Relaxed point defects in SrHg3Ti4O12 (Im-3)

Each is one defect in a periodic cell, named by the atoms that it adds and removes. Nearby atoms may have rearranged, and its site needn't be the most stable one. Unless it was free, the lattice is the bulk crystal's, which may come from another functional.

Hg in place of one O atom (Hg13O47Sr4Ti16, charge +4), loosely relaxed in r2SCAN:
80
Lattice="-7.7147 -7.7147 0 -7.7147 0 -7.7147 0 -7.7147 -7.7147" pbc="T T T"
O -10.1 -11.615 -13.88
O -13.411 -11.798 -13.665
Ti -9.686 -9.65 -13.521
Ti -13.152 -13.726 -13.442
O -9.453 -7.733 -13.437
O -6.325 -7.698 -13.194
O -11.429 -13.827 -12.989
O -9.526 -9.869 -11.681
Sr -11.575 -11.535 -11.555
Hg -7.704 -11.505 -11.572
Hg -7.744 -7.679 -11.565
O -13.801 -10.01 -11.515
Hg -11.612 -7.807 -11.532
O -5.919 -5.574 -11.492
Hg -7.624 -3.745 -10.758
O -11.574 -9.354 -10.009
O -9.236 -7.611 -10.018
O -11.453 -13.679 -9.92
O -5.967 -7.714 -9.786
Ti -9.591 -13.432 -9.657
Ti -9.609 -9.614 -9.701
Ti -5.756 -9.592 -9.655
Ti -5.667 -5.828 -9.65
Ti -13.44 -9.553 -9.596
O -9.842 -11.506 -9.54
O -7.722 -9.732 -9.476
Ti -9.663 -5.78 -9.526
O -13.072 -11.557 -9.31
O -7.741 -2.007 -9.255
O -7.597 -13.204 -9.229
O -7.623 -5.484 -9.235
Hg -7.687 -11.445 -8.02
Hg -11.575 -11.528 -7.764
O -9.949 -9.241 -7.834
O -2.316 -9.245 -7.829
Hg -11.552 -7.773 -7.759
Hg -3.913 -7.772 -7.77
O -9.846 -6.067 -7.751
Hg -3.875 -11.544 -7.725
O -13.34 -9.38 -7.664
O -5.665 -9.444 -7.696
Sr -7.704 -7.74 -7.748
O -2.002 -6.021 -7.748
Hg -7.701 -3.827 -7.669
O -13.126 -6.229 -7.596
O -5.422 -6.21 -7.616
O -7.839 -10.019 -6.294
O -7.71 -5.615 -6.155
O -7.819 -2.206 -6.162
O -2.485 -3.899 -6.131
Ti -2.344 -5.961 -5.896
O -5.579 -3.906 -5.934
Ti -9.723 -9.601 -5.785
Ti -5.823 -9.614 -5.782
Ti -9.536 -5.785 -5.768
Ti -5.883 -5.762 -5.777
Ti -5.811 -1.995 -5.791
O -9.378 -7.718 -5.659
Hg -7.768 -12.272 -5.499
O -3.988 -9.519 -5.548
O -6.271 -7.805 -5.486
O -3.955 -1.683 -5.504
O -4.018 -6.194 -5.296
O -1.515 -5.462 -4.232
O -9.425 -9.914 -3.968
O -9.244 -5.353 -3.916
Sr -3.845 -3.834 -3.86
Hg -7.711 -7.75 -3.842
O -6.019 -5.535 -3.801
O -6.085 -2.316 -3.836
Hg -3.741 -0.055 -3.78
O -9.242 -7.638 -2.295
O -3.772 -5.955 -2.279
O -3.852 -1.687 -2.327
O -6.003 -7.691 -2.073
Ti -5.709 -5.784 -1.982
O -2.098 -3.828 -1.858
Ti -1.928 -1.883 -1.947
O -5.335 -3.858 -1.601
Sr -7.718 -7.719 -0.031

Hg in place of one O atom (Hg13O47Sr4Ti16, charge +3, atomic moments summing to 0.8 μB), loosely relaxed in r2SCAN:
80
Lattice="-7.7147 -7.7147 0 -7.7147 0 -7.7147 0 -7.7147 -7.7147" pbc="T T T"
O -10.066 -11.605 -13.863
O -13.227 -11.575 -13.629
Ti -13.249 -13.572 -13.502
Ti -9.676 -9.678 -13.518
O -9.457 -7.737 -13.364
O -11.515 -13.765 -13.17
O -6.29 -7.59 -13.189
O -11.582 -9.423 -13.141
O -9.342 -10.08 -11.652
Sr -11.558 -11.558 -11.561
Hg -7.714 -11.525 -11.584
Hg -7.732 -7.685 -11.577
O -13.732 -13.126 -11.523
O -13.691 -9.886 -11.491
Hg -11.622 -7.811 -11.511
Hg -7.626 -3.732 -10.965
O -11.537 -13.796 -10.027
O -11.49 -9.446 -9.952
O -9.258 -7.739 -10.041
O -5.98 -7.69 -9.795
Ti -9.619 -13.49 -9.693
Ti -5.725 -9.558 -9.696
Ti -9.654 -5.798 -9.664
Ti -5.739 -5.794 -9.659
Ti -9.605 -9.653 -9.646
Ti -13.397 -9.574 -9.597
O -9.843 -11.627 -9.526
O -7.636 -9.779 -9.43
O -7.702 -5.58 -9.373
O -7.72 -13.326 -9.276
O -13.056 -11.566 -9.313
O -7.616 -2.178 -9.196
Hg -7.576 -11.462 -8.067
Hg -11.573 -11.545 -7.751
O -9.78 -9.42 -7.795
O -2.106 -9.384 -7.759
Hg -3.895 -7.759 -7.797
Sr -7.71 -7.734 -7.757
O -9.967 -6.213 -7.824
O -5.494 -9.259 -7.653
Hg -11.528 -7.737 -7.726
O -2.275 -6.194 -7.737
Hg -7.743 -3.821 -7.693
Sr -7.716 -0.02 -7.729
O -13.149 -9.204 -7.643
O -13.362 -6.037 -7.636
O -5.593 -6.05 -7.648
O -7.708 -9.947 -6.172
O -7.791 -5.479 -6.227
O -2.488 -3.917 -6.102
O -7.705 -2.096 -6.082
O -5.559 -3.812 -5.926
Ti -9.668 -9.607 -5.776
Ti -5.803 -9.634 -5.762
Ti -2.404 -6.002 -5.809
Ti -9.607 -5.826 -5.777
Ti -5.943 -5.763 -5.839
Ti -5.825 -1.961 -5.774
Hg -7.895 -12.358 -5.692
O -9.327 -7.732 -5.691
O -6.291 -7.687 -5.474
O -11.541 -9.312 -5.429
O -4.108 -6.103 -5.313
O -1.731 -5.52 -4.034
O -9.331 -10.016 -3.925
O -9.417 -5.561 -3.93
Sr -3.86 -3.827 -3.853
Hg -7.711 -7.748 -3.831
O -6.19 -5.352 -3.789
O -5.896 -2.14 -3.833
Hg -3.805 -0.041 -3.821
O -3.872 -6.007 -2.343
O -9.199 -7.767 -2.243
O -3.773 -1.724 -2.209
O -5.993 -7.695 -2.07
Ti -5.751 -5.787 -1.959
Ti -1.934 -1.92 -1.9
O -2.131 -3.903 -1.806
O -5.371 -3.837 -1.608
Hg -3.856 -3.837 -0.024

Hg in place of one O atom (Hg13O47Sr4Ti16, charge +1, atomic moments summing to 0.8 μB), loosely relaxed in r2SCAN:
80
Lattice="-7.7147 -7.7147 0 -7.7147 0 -7.7147 0 -7.7147 -7.7147" pbc="T T T"
O -10.053 -11.555 -13.861
O -13.151 -11.506 -13.603
Ti -13.277 -13.558 -13.518
Ti -9.661 -9.65 -13.515
O -9.418 -7.692 -13.371
O -6.288 -7.58 -13.206
O -11.546 -9.325 -13.098
Sr -11.531 -11.554 -11.574
Hg -7.714 -11.533 -11.604
O -9.323 -10.075 -11.64
Hg -7.73 -7.689 -11.586
O -13.576 -13.218 -11.527
O -13.621 -9.848 -11.467
Hg -11.609 -7.775 -11.514
Hg -7.634 -3.722 -10.973
O -11.512 -13.901 -10.007
O -9.236 -7.782 -10.015
O -11.47 -9.483 -9.896
O -5.999 -7.715 -9.782
Ti -9.612 -13.516 -9.733
Ti -5.74 -9.58 -9.668
Ti -9.646 -5.804 -9.746
Ti -5.763 -5.81 -9.699
Ti -9.606 -9.672 -9.615
Ti -13.378 -9.586 -9.598
O -9.843 -11.66 -9.545
O -7.724 -13.448 -9.431
O -7.627 -9.822 -9.416
O -7.703 -5.622 -9.425
O -13.027 -11.6 -9.322
O -7.609 -2.227 -9.182
Hg -7.635 -11.553 -8.111
O -9.752 -9.442 -7.769
Sr -7.713 -7.752 -7.753
Hg -3.888 -7.738 -7.786
O -9.973 -6.219 -7.838
O -2.245 -6.167 -7.755
Hg -11.564 -11.562 -7.737
O -2.1 -9.361 -7.743
Hg -11.527 -7.733 -7.727
O -5.6 -6.057 -7.663
O -13.39 -6.02 -7.66
Hg -7.735 -3.822 -7.706
O -5.506 -9.252 -7.621
O -13.145 -9.204 -7.635
O -7.8 -5.442 -6.265
O -7.702 -2.06 -6.058
O -7.709 -9.821 -5.991
O -2.53 -3.847 -6.047
Ti -5.93 -5.761 -5.855
O -5.575 -3.779 -5.933
Ti -2.345 -5.951 -5.82
Ti -9.621 -5.829 -5.826
Ti -5.819 -1.946 -5.759
Hg -7.867 -12.324 -5.687
Ti -5.809 -9.661 -5.746
Ti -9.647 -9.612 -5.737
O -9.351 -7.696 -5.692
O -11.522 -5.988 -5.551
O -6.271 -7.622 -5.451
O -11.582 -9.219 -5.419
O -4.083 -6.057 -5.424
O -9.447 -5.564 -3.964
O -1.901 -5.601 -3.95
O -1.749 -2.242 -3.895
Hg -7.712 -7.748 -3.84
O -6.156 -5.327 -3.819
Sr -3.894 -3.837 -3.85
O -5.898 -2.127 -3.812
Hg -3.824 -0.029 -3.831
O -9.201 -7.813 -2.256
O -3.908 -6.088 -2.319
O -5.988 -7.728 -2.066
O -3.796 -1.757 -2.133
Ti -5.785 -5.806 -1.957
Ti -1.963 -1.942 -1.898
O -2.152 -3.92 -1.785
O -5.372 -3.865 -1.621
Hg -3.861 -3.857 -0.025
Sr -0.007 -0.01 -0.013

Hg in place of one Ti atom (Hg13O48Sr4Ti15, charge -2), loosely relaxed in r2SCAN:
80
Lattice="-7.7147 -7.7147 0 -7.7147 0 -7.7147 0 -7.7147 -7.7147" pbc="T T T"
Sr -7.71 -7.713 -15.421
O -9.981 -11.58 -13.628
Hg -13.501 -13.502 -13.502
Ti -9.641 -9.641 -13.501
O -9.302 -7.708 -13.37
O -11.509 -9.282 -13.113
O -6.348 -7.933 -13.127
Sr -11.579 -11.578 -11.57
O -13.63 -9.99 -11.579
O -9.269 -13.113 -11.512
O -9.398 -9.885 -11.545
Hg -7.756 -7.727 -11.522
O -6.152 -5.222 -11.352
O -11.58 -13.635 -9.989
O -11.542 -9.395 -9.892
O -9.227 -7.694 -9.868
O -6.065 -7.689 -9.863
Ti -9.662 -9.663 -9.659
Ti -9.646 -13.502 -9.642
Ti -13.499 -9.647 -9.642
Ti -5.785 -9.644 -9.644
Ti -9.645 -5.787 -9.64
Ti -5.755 -5.784 -9.619
O -9.892 -11.547 -9.401
O -7.743 -2.175 -9.395
O -7.709 -13.373 -9.3
O -13.109 -11.512 -9.275
O -7.7 -9.867 -9.226
O -7.751 -5.485 -9.233
O -13.136 -6.357 -7.937
Hg -7.727 -11.519 -7.76
O -5.476 -9.233 -7.759
O -2.303 -6.174 -7.774
O -2.176 -9.402 -7.743
O -13.371 -9.297 -7.712
O -9.866 -9.222 -7.697
Hg -11.52 -7.755 -7.725
Sr -7.695 -7.695 -7.688
Hg -3.88 -7.706 -7.691
O -9.86 -6.069 -7.684
O -5.599 -6.049 -7.706
Hg -7.689 -3.882 -7.707
Hg -3.866 -3.883 -7.693
O -7.938 -13.123 -6.35
O -5.216 -11.352 -6.16
O -7.773 -2.296 -6.175
O -7.685 -9.869 -6.064
O -7.7 -5.604 -6.055
O -2.346 -3.814 -6.091
O -5.519 -3.864 -5.971
Ti -9.644 -9.645 -5.785
Ti -5.783 -9.618 -5.752
Ti -5.786 -5.787 -5.787
Ti -1.951 -5.822 -5.785
Ti -9.617 -5.749 -5.782
Ti -5.793 -1.952 -5.818
O -6.045 -7.707 -5.607
O -9.223 -7.76 -5.475
O -3.87 -5.967 -5.519
O -3.886 -1.706 -5.509
O -11.345 -6.164 -5.227
Hg -7.706 -7.694 -3.885
Hg -3.883 -7.691 -3.868
O -5.969 -5.526 -3.871
O -1.709 -5.507 -3.885
Hg -7.69 -3.868 -3.878
Sr -3.874 -3.879 -3.876
O -1.704 -2.35 -3.874
Hg -0.053 -3.818 -3.842
O -6.096 -2.344 -3.819
Hg -3.847 -0.058 -3.812
O -6.181 -7.778 -2.3
O -3.82 -6.093 -2.339
O -3.872 -1.705 -2.347
O -9.396 -7.741 -2.167
Ti -5.817 -5.787 -1.954
Ti -1.912 -1.91 -1.913
O -5.511 -3.886 -1.711
O -2.346 -3.88 -1.699
Hg -3.812 -3.841 -0.058

Hg in place of one Ti atom (Hg13O48Sr4Ti15, charge -1, atomic moments summing to 0.9 μB), loosely relaxed in r2SCAN:
80
Lattice="-7.7147 -7.7147 0 -7.7147 0 -7.7147 0 -7.7147 -7.7147" pbc="T T T"
O -9.99 -11.588 -13.632
Hg -13.498 -13.499 -13.502
Ti -9.646 -9.644 -13.499
O -9.29 -7.701 -13.369
O -11.51 -9.263 -13.114
O -6.353 -7.948 -13.134
Sr -11.578 -11.558 -11.566
O -13.641 -9.974 -11.582
O -9.303 -13.124 -11.524
O -9.396 -9.886 -11.548
Hg -7.757 -7.748 -11.507
O -13.865 -12.951 -11.392
O -11.581 -13.653 -9.992
O -11.545 -9.404 -9.892
O -9.232 -7.69 -9.872
O -6.066 -7.686 -9.864
Ti -9.659 -9.657 -9.658
Ti -9.643 -13.504 -9.641
Ti -13.502 -9.644 -9.641
Ti -5.787 -9.643 -9.642
Ti -9.643 -5.788 -9.64
Ti -5.754 -5.798 -9.612
O -9.901 -11.55 -9.403
O -7.742 -2.172 -9.394
O -7.705 -13.345 -9.297
O -13.114 -11.524 -9.298
O -7.701 -9.874 -9.231
O -7.742 -5.479 -9.245
O -13.135 -6.338 -7.895
Hg -7.746 -11.507 -7.76
O -5.476 -9.228 -7.758
O -2.27 -6.161 -7.76
O -2.176 -9.401 -7.737
O -13.359 -9.313 -7.707
O -9.872 -9.224 -7.694
Hg -11.519 -7.763 -7.738
Sr -7.7 -7.706 -7.704
Hg -3.866 -7.709 -7.694
O -9.859 -6.067 -7.679
O -5.592 -6.058 -7.707
Hg -7.682 -3.876 -7.72
Hg -3.864 -3.879 -7.692
O -7.856 -13.12 -6.311
O -5.215 -11.342 -6.158
O -7.777 -2.304 -6.173
O -7.689 -9.843 -6.075
O -7.711 -5.603 -6.058
O -2.296 -3.833 -6.114
O -5.514 -3.88 -5.984
Ti -9.644 -9.646 -5.785
Ti -5.778 -9.614 -5.756
Ti -5.785 -5.787 -5.785
Ti -1.971 -5.836 -5.768
Ti -9.603 -5.734 -5.799
Ti -5.792 -1.965 -5.815
O -6.055 -7.696 -5.594
O -9.269 -7.74 -5.456
O -3.859 -5.975 -5.513
O -3.881 -1.727 -5.498
O -11.431 -6.172 -5.26
Hg -7.709 -7.7 -3.872
Hg -3.89 -7.698 -3.853
O -5.977 -5.517 -3.865
O -1.71 -5.508 -3.89
Hg -7.707 -3.865 -3.875
Sr -3.869 -3.868 -3.88
O -1.698 -2.35 -3.876
Hg -0.052 -3.808 -3.831
O -6.095 -2.349 -3.818
Hg -3.825 -0.068 -3.812
O -6.172 -7.764 -2.282
O -3.828 -6.09 -2.326
O -3.872 -1.705 -2.342
O -9.393 -7.738 -2.167
Ti -5.821 -5.778 -1.957
Ti -1.911 -1.913 -1.914
O -5.505 -3.888 -1.714
O -2.342 -3.884 -1.699
Hg -3.814 -3.823 -0.058
Sr -7.709 -7.726 -0.021

Ti in place of one O atom (Hg12O47Sr4Ti17, charge +2), loosely relaxed in r2SCAN:
80
Lattice="-7.7147 -7.7147 0 -7.7147 0 -7.7147 0 -7.7147 -7.7147" pbc="T T T"
Ti -13.205 -13.326 -13.753
O -9.994 -11.487 -13.798
O -13.022 -11.388 -13.758
Ti -9.621 -9.721 -13.548
O -9.046 -7.221 -13.396
O -11.501 -13.635 -13.277
O -6.433 -7.153 -13.34
O -11.431 -9.18 -13.114
Ti -7.759 -6.245 -12.161
O -13.861 -12.947 -11.761
Hg -7.723 -11.597 -11.552
Sr -11.559 -11.541 -11.569
O -9.375 -10.166 -11.553
Hg -11.477 -7.743 -11.554
O -13.576 -9.824 -11.543
Hg -3.93 -7.731 -11.549
Hg -7.748 -8.498 -11.304
O -11.605 -13.769 -10.204
O -7.747 -5.834 -9.875
Ti -9.603 -13.54 -9.782
O -11.521 -9.593 -9.841
O -9.573 -7.815 -9.737
O -5.868 -7.748 -9.747
Ti -9.701 -5.912 -9.705
Ti -5.78 -5.887 -9.656
Ti -13.391 -9.6 -9.62
O -7.719 -13.388 -9.458
Ti -9.635 -9.802 -9.489
Ti -5.771 -9.75 -9.546
O -9.889 -11.701 -9.431
O -13.17 -11.618 -9.402
O -9.858 -3.937 -9.45
O -7.651 -9.92 -9.267
O -7.621 -2.26 -9.265
O -2.395 -6.197 -7.891
Hg -11.664 -11.538 -7.814
Sr -7.72 -7.771 -7.775
Hg -3.905 -7.75 -7.8
Hg -11.501 -7.736 -7.769
O -9.936 -6.09 -7.808
O -13.164 -6.02 -7.849
O -5.714 -5.995 -7.766
Hg -7.7 -3.852 -7.838
O -9.799 -9.434 -7.661
O -2.021 -9.31 -7.694
O -13.188 -9.186 -7.637
O -5.475 -9.22 -7.637
Hg -7.791 -12.059 -7.154
O -7.785 -5.354 -6.321
O -2.554 -3.749 -6.089
O -7.675 -9.79 -6.001
Ti -2.316 -5.687 -6.046
O -5.519 -3.75 -5.991
O -7.668 -2.022 -6.023
Ti -9.657 -9.59 -5.754
Ti -5.825 -9.584 -5.761
Ti -9.602 -5.819 -5.827
Ti -5.908 -5.761 -5.845
Ti -5.804 -1.992 -5.77
O -9.305 -7.659 -5.674
O -4.037 -5.99 -5.575
O -6.253 -7.585 -5.516
O -11.573 -9.17 -5.397
O -1.713 -5.372 -4.091
O -9.424 -5.537 -3.965
O -6.128 -5.346 -3.927
O -1.702 -2.271 -3.874
Hg -7.712 -7.749 -3.841
Sr -3.858 -3.829 -3.846
O -5.841 -2.213 -3.796
Hg -7.663 -11.286 -3.728
O -3.873 -6.043 -2.508
O -9.249 -7.798 -2.259
O -6.003 -7.725 -2.148
O -3.773 -1.812 -2.099
Ti -5.851 -5.793 -2.023
Ti -1.962 -1.964 -1.877
O -5.417 -3.894 -1.676
Hg -3.774 -3.847 -0.105
Sr -7.685 -7.72 -0.049

Ti in place of one O atom (Hg12O47Sr4Ti17, charge +4), loosely relaxed in r2SCAN:
80
Lattice="-7.7147 -7.7147 0 -7.7147 0 -7.7147 0 -7.7147 -7.7147" pbc="T T T"
O -9.973 -11.534 -13.792
O -12.999 -11.429 -13.826
Ti -13.178 -13.379 -13.708
Ti -9.643 -9.764 -13.558
O -9.026 -7.221 -13.192
O -6.451 -7.187 -13.163
O -11.455 -9.215 -13.144
Ti -7.759 -6.06 -12.072
O -13.832 -12.871 -11.81
Sr -11.549 -11.536 -11.561
O -9.368 -10.118 -11.567
O -13.567 -9.826 -11.576
Hg -11.467 -7.772 -11.559
Hg -3.936 -7.763 -11.554
Hg -7.711 -8.521 -11.376
O -11.617 -13.81 -10.169
O -9.359 -7.804 -9.981
O -7.741 -5.748 -10.016
O -6.044 -7.756 -9.9
O -11.518 -9.527 -9.834
Ti -9.578 -13.542 -9.745
Ti -9.72 -5.863 -9.676
Ti -5.752 -5.864 -9.652
Ti -13.376 -9.579 -9.601
Ti -9.602 -9.814 -9.506
Ti -5.802 -9.768 -9.523
O -7.722 -13.344 -9.377
O -9.91 -11.685 -9.442
O -13.171 -11.613 -9.425
O -9.891 -3.93 -9.448
O -7.648 -2.26 -9.251
O -7.668 -9.97 -9.241
O -9.856 -6.152 -7.851
Hg -11.672 -11.549 -7.831
Sr -7.719 -7.775 -7.781
Hg -11.516 -7.747 -7.755
Hg -3.9 -7.748 -7.789
O -2.335 -6.217 -7.841
O -13.184 -6.093 -7.812
O -5.708 -6.045 -7.808
Hg -7.702 -3.838 -7.821
O -9.826 -9.328 -7.71
O -2.039 -9.304 -7.688
O -13.246 -9.214 -7.655
O -5.497 -9.203 -7.68
Sr -7.702 -0.005 -7.701
Hg -7.759 -12.108 -7.046
O -7.764 -5.364 -6.338
O -2.526 -3.762 -6.161
O -7.69 -9.84 -6.04
Ti -2.326 -5.703 -6.007
O -5.519 -3.785 -6.001
O -7.685 -1.976 -5.966
Ti -9.644 -9.603 -5.778
Ti -5.813 -9.607 -5.776
Ti -9.568 -5.838 -5.797
Ti -5.92 -5.795 -5.819
Ti -5.785 -2.024 -5.794
O -9.275 -7.672 -5.655
O -6.238 -7.621 -5.56
O -11.469 -5.962 -5.562
O -4.037 -6.003 -5.546
O -11.594 -9.189 -5.435
O -1.689 -5.207 -4.135
O -9.396 -5.547 -3.941
O -6.146 -5.407 -3.918
O -1.776 -2.215 -3.89
Hg -7.706 -7.757 -3.847
Hg -7.721 -3.894 -3.835
Sr -3.881 -3.816 -3.847
O -5.904 -2.209 -3.818
Hg -7.672 -11.166 -3.649
O -3.848 -6.074 -2.48
O -9.246 -7.779 -2.228
O -6.049 -7.727 -2.16
O -3.809 -1.783 -2.093
Ti -5.862 -5.801 -2
Ti -1.991 -1.918 -1.882
O -5.43 -3.909 -1.704
Hg -3.774 -3.844 -0.112

Ti in place of one O atom (Hg12O47Sr4Ti17, charge +6), loosely relaxed in r2SCAN:
80
Lattice="-7.7147 -7.7147 0 -7.7147 0 -7.7147 0 -7.7147 -7.7147" pbc="T T T"
O -9.983 -11.562 -13.703
Ti -13.247 -13.716 -13.588
Ti -9.529 -9.728 -13.437
O -6.09 -7.73 -13.367
O -11.523 -13.76 -13.16
O -9.115 -7.739 -13.186
O -11.455 -9.261 -13.097
O -14.03 -12.966 -11.992
O -9.485 -13.228 -11.572
Sr -11.601 -11.575 -11.567
Hg -7.744 -11.56 -11.524
O -9.366 -10.076 -11.513
Hg -3.892 -7.78 -11.513
Hg -7.726 -7.653 -11.512
Hg -8.09 -3.974 -10.743
O -11.699 -13.781 -10.074
O -11.609 -9.503 -10.002
O -6.195 -7.702 -10.019
O -9.494 -7.815 -9.756
Ti -9.74 -13.589 -9.73
Ti -5.842 -9.633 -9.717
O -13.351 -11.589 -9.576
Ti -9.714 -9.67 -9.611
Ti -13.492 -9.642 -9.646
Ti -9.851 -5.944 -9.592
Ti -5.832 -5.768 -9.552
O -5.605 -11.565 -9.463
O -7.831 -13.366 -9.414
O -7.726 -9.858 -9.357
O -10.125 -11.671 -9.315
O -7.818 -5.669 -9.325
O -10.071 -3.942 -9.298
O -7.753 -2.169 -9.263
Hg -7.929 -11.571 -7.982
O -13.195 -9.25 -7.811
O -5.438 -9.151 -7.78
Sr -7.731 -7.705 -7.758
Hg -3.838 -7.637 -7.806
O -5.623 -6.023 -7.776
Hg -11.538 -11.571 -7.73
Hg -11.57 -7.796 -7.723
O -13.482 -6.049 -7.741
Hg -7.7 -3.825 -7.711
O -9.814 -9.554 -7.606
O -2.135 -9.383 -7.635
O -10.02 -6.253 -7.634
O -2.224 -6.203 -7.648
O -5.451 -11.532 -6.247
O -7.571 -9.806 -6.167
O -7.728 -5.436 -6.185
O -5.273 -3.772 -6.188
O -7.647 -2.184 -6.071
O -8.419 -12.408 -5.998
Ti -5.529 -9.237 -5.896
Ti -9.584 -5.685 -5.789
Ti -5.811 -5.629 -5.788
Ti -5.762 -1.908 -5.761
Ti -9.585 -9.409 -5.701
Ti -2.053 -6.021 -5.702
O -6.024 -7.539 -5.607
O -9.135 -7.662 -5.459
O -3.89 -5.891 -5.482
O -11.474 -9.328 -5.442
Ti -6.973 -11.36 -5.266
O -6.086 -10.094 -4.101
O -1.655 -2.466 -3.979
O -6.122 -5.326 -3.938
O -5.94 -2.216 -3.922
Hg -7.714 -7.741 -3.811
Hg -3.928 -7.674 -3.784
O -1.902 -5.642 -3.779
Sr -3.885 -3.85 -3.79
O -6.187 -7.757 -2.323
O -4.025 -6.082 -2.222
O -3.881 -1.778 -2.216
O -9.473 -7.784 -2.127
Ti -5.921 -5.726 -1.919
Ti -2.055 -1.905 -1.75
Hg -3.903 -3.85 -0.072
Sr -0.018 -0.047 -0.058

Ti in place of one O atom (Hg12O47Sr4Ti17, charge +3, atomic moments summing to 0.9 μB), relaxed in r2SCAN:
80
Lattice="-7.7147 -7.7147 0 -7.7147 0 -7.7147 0 -7.7147 -7.7147" pbc="T T T"
O -9.986 -11.503 -13.803
O -13.016 -11.401 -13.784
Ti -13.2 -13.353 -13.727
Ti -9.634 -9.725 -13.562
O -9.064 -7.258 -13.28
O -6.434 -7.177 -13.24
O -11.446 -9.197 -13.13
Ti -7.759 -6.172 -12.07
O -13.839 -12.907 -11.769
Sr -11.552 -11.536 -11.568
O -9.359 -10.123 -11.571
O -13.568 -9.822 -11.555
Hg -11.479 -7.757 -11.561
Hg -3.93 -7.746 -11.556
Hg -7.71 -8.523 -11.336
O -11.608 -13.795 -10.187
O -9.448 -7.827 -9.878
O -7.744 -5.8 -9.934
Ti -9.596 -13.527 -9.763
O -11.518 -9.562 -9.834
O -5.958 -7.756 -9.83
Ti -9.713 -5.87 -9.692
Ti -5.767 -5.871 -9.656
Ti -13.389 -9.59 -9.613
O -9.895 -11.69 -9.451
Ti -9.625 -9.781 -9.505
Ti -5.787 -9.757 -9.522
O -7.719 -13.371 -9.43
O -13.162 -11.618 -9.405
O -9.866 -3.943 -9.446
O -7.65 -9.947 -9.25
O -7.629 -2.263 -9.26
O -2.356 -6.213 -7.866
Hg -11.66 -11.543 -7.824
Sr -7.724 -7.766 -7.776
Hg -11.512 -7.738 -7.764
Hg -3.901 -7.743 -7.802
O -13.184 -6.053 -7.827
O -9.903 -6.141 -7.836
O -5.714 -6.025 -7.789
Hg -7.703 -3.841 -7.826
O -9.809 -9.381 -7.688
O -2.025 -9.303 -7.698
O -5.483 -9.204 -7.657
Sr -15.41 -7.714 -7.724
O -13.211 -9.191 -7.645
Hg -7.783 -12.086 -7.091
O -7.779 -5.358 -6.336
O -2.549 -3.759 -6.123
O -7.682 -9.811 -6.017
Ti -2.321 -5.712 -6.017
O -5.525 -3.766 -6
O -7.674 -1.99 -5.992
Ti -9.656 -9.598 -5.77
Ti -5.82 -9.593 -5.767
Ti -9.59 -5.828 -5.815
Ti -5.919 -5.775 -5.837
Ti -5.794 -2.004 -5.788
O -9.298 -7.668 -5.665
O -4.044 -5.997 -5.571
O -11.487 -5.933 -5.57
O -6.253 -7.599 -5.534
O -11.581 -9.185 -5.41
O -1.715 -5.303 -4.104
O -9.413 -5.539 -3.959
O -6.133 -5.37 -3.923
O -1.734 -2.257 -3.882
Hg -7.711 -7.746 -3.845
Hg -7.724 -3.891 -3.838
Sr -3.872 -3.824 -3.848
O -5.881 -2.202 -3.811
Hg -7.66 -11.23 -3.702
O -3.857 -6.067 -2.494
O -9.243 -7.791 -2.249
O -6.024 -7.727 -2.146
O -3.784 -1.802 -2.097
Ti -5.857 -5.797 -2.01
Ti -1.972 -1.932 -1.892
O -5.409 -3.902 -1.689
Hg -3.774 -3.841 -0.103

Ti in place of one O atom (Hg12O47Sr4Ti17, charge +5, atomic moments summing to 0.8 μB), loosely relaxed in r2SCAN:
80
Lattice="-7.7147 -7.7147 0 -7.7147 0 -7.7147 0 -7.7147 -7.7147" pbc="T T T"
Sr -15.409 -15.41 -15.397
O -10.019 -11.601 -13.82
O -13.043 -11.46 -13.766
Ti -13.173 -13.363 -13.647
Ti -9.656 -9.838 -13.595
O -11.453 -9.253 -13.172
O -8.979 -7.182 -13.232
O -6.482 -7.127 -13.148
Ti -7.787 -6.162 -11.954
O -13.869 -12.872 -11.714
O -9.376 -10.163 -11.612
O -13.565 -9.76 -11.568
Hg -7.746 -11.634 -11.512
Sr -11.567 -11.538 -11.544
Hg -11.461 -7.778 -11.534
Hg -3.953 -7.779 -11.538
Hg -7.713 -8.6 -11.427
O -11.602 -13.759 -10.115
O -9.445 -7.817 -9.993
O -11.545 -9.509 -9.867
O -5.953 -7.731 -9.911
O -7.754 -5.793 -9.852
Ti -9.668 -13.513 -9.721
Ti -9.723 -5.808 -9.666
Ti -9.67 -9.708 -9.556
Ti -5.747 -9.666 -9.592
Ti -13.44 -9.557 -9.623
Ti -5.762 -5.809 -9.613
O -9.929 -11.656 -9.472
O -13.178 -11.589 -9.371
O -9.866 -3.926 -9.414
O -7.635 -9.905 -9.338
O -7.625 -2.252 -9.273
O -7.753 -13.187 -9.151
Hg -11.611 -11.534 -7.807
Sr -7.725 -7.772 -7.833
Hg -11.544 -7.724 -7.751
Hg -3.874 -7.745 -7.788
O -9.935 -6.206 -7.818
O -2.352 -6.188 -7.797
O -5.702 -6.048 -7.763
Hg -7.706 -3.86 -7.842
O -9.792 -9.41 -7.724
O -2.029 -9.332 -7.701
O -5.451 -9.225 -7.693
O -13.278 -5.976 -7.748
Hg -7.722 -11.645 -7.646
O -13.187 -9.167 -7.644
O -7.791 -5.39 -6.328
O -7.644 -10.051 -6.187
O -2.366 -3.856 -6.152
O -5.491 -3.841 -6.023
O -7.673 -2.048 -6.013
Ti -2.374 -5.737 -5.938
Ti -9.686 -9.6 -5.795
Ti -5.755 -9.594 -5.788
Ti -9.583 -5.881 -5.786
Ti -5.951 -5.82 -5.821
Ti -5.788 -2.083 -5.827
O -9.226 -7.736 -5.677
O -6.286 -7.671 -5.583
O -11.533 -9.274 -5.463
O -11.488 -6.063 -5.485
O -4.076 -6.056 -5.459
O -1.767 -5.336 -4.012
O -9.406 -5.608 -3.929
O -6.206 -5.424 -3.877
O -5.834 -2.181 -3.877
O -1.68 -2.236 -3.892
Hg -7.645 -11.21 -3.819
Hg -7.704 -7.726 -3.831
Sr -3.861 -3.812 -3.839
O -3.906 -6.043 -2.404
O -9.207 -7.741 -2.188
O -3.75 -1.754 -2.159
O -6.083 -7.677 -2.103
Ti -5.798 -5.77 -1.968
Ti -1.921 -1.895 -1.896
O -5.413 -3.852 -1.719
Hg -3.817 -3.838 -0.112
